Relaxed point defects in Hg2Cd2ZnTe5 (I-4m2)

Each is one defect in a periodic cell, named by the atoms that it adds and removes. Nearby atoms may have rearranged, and its site needn't be the most stable one. Unless it was free, the lattice is the bulk crystal's, which may come from another functional.

One interstitial Br atom (BrCd16Hg16Te40Zn8), relaxed in r2SCAN+rVV10 with the lattice free:
81
Lattice="-9.0571 0.0045 0.0061 0.0044 -9.0558 0.0046 -0.0232 -0.0163 32.7624" pbc="T T T"
Te -4.549 -6.739 1.216
Te -4.502 -2.294 1.168
Te -0.002 -6.847 1.42
Te -9.043 -2.284 1.395
Cd -6.677 -2.15 2.947
Cd -6.735 -6.91 3.015
Cd -2.346 -6.76 2.975
Cd -2.331 -2.284 2.977
Te -3.225 -9.04 4.487
Te -6.607 -4.502 4.585
Te -2.234 -4.517 4.712
Te -6.054 -0.011 4.696
Br -0.066 -0.439 4.836
Hg -8.853 -3.985 6.043
Hg -4.449 -4.681 6.444
Hg -3.464 -9.005 7.366
Hg -0.569 -0.14 7.683
Te -0.055 -6.532 8.116
Te -4.602 -2.402 8.216
Te -4.645 -6.677 8.378
Te -0.233 -2.748 8.477
Hg -2.261 -6.492 9.868
Hg -6.883 -2.282 9.869
Hg -7.106 -6.823 10.028
Hg -2.732 -2.421 10.276
Te -2.275 -8.979 11.487
Te -6.827 -0.059 11.598
Te -6.769 -4.536 11.656
Te -2.265 -4.599 11.902
Cd -0.077 -0.062 13.237
Cd -4.486 -0.012 13.223
Cd -4.619 -4.612 13.447
Cd -8.929 -4.535 13.417
Te -4.576 -6.901 15.033
Te -0.023 -6.872 14.973
Te -4.563 -2.251 14.968
Te -0.029 -2.251 15.007
Zn -6.848 -6.868 16.444
Zn -2.28 -6.841 16.413
Zn -6.813 -2.255 16.422
Zn -2.31 -2.29 16.412
Te -6.826 -4.557 17.798
Te -2.291 -4.565 17.809
Te -2.287 -0.037 17.844
Te -6.828 -0.038 17.889
Cd -4.564 -4.567 19.482
Cd -0.022 -4.56 19.493
Cd -4.54 -0.026 19.535
Cd -0.044 -0.047 19.55
Te -4.555 -6.807 21.175
Te -0.027 -6.814 21.178
Te -4.552 -2.312 21.159
Te -0.034 -2.32 21.189
Hg -6.816 -6.82 22.866
Hg -2.292 -6.801 22.86
Hg -6.806 -2.298 22.851
Hg -2.307 -2.321 22.865
Te -6.805 -4.554 24.535
Te -6.793 -0.035 24.522
Te -2.319 -0.032 24.505
Te -2.297 -4.562 24.556
Hg -0.034 -0.038 26.127
Hg -4.562 -4.563 26.235
Hg -9.065 -4.544 26.206
Hg -4.546 -0.04 26.236
Te -0.016 -6.841 27.836
Te -4.549 -6.828 27.916
Te -4.554 -2.3 27.923
Te -0.028 -2.272 27.854
Cd -6.845 -6.839 29.542
Cd -2.246 -6.824 29.53
Cd -6.849 -2.273 29.553
Cd -2.26 -2.293 29.555
Te -6.873 -4.562 31.201
Te -2.232 -4.569 31.218
Te -6.841 -0.021 31.248
Te -2.254 -0.019 31.222
Zn -4.562 -4.549 32.512
Zn -4.53 -9.053 32.608
Zn -9.069 -4.575 32.732
Zn -0.03 -0.053 32.697
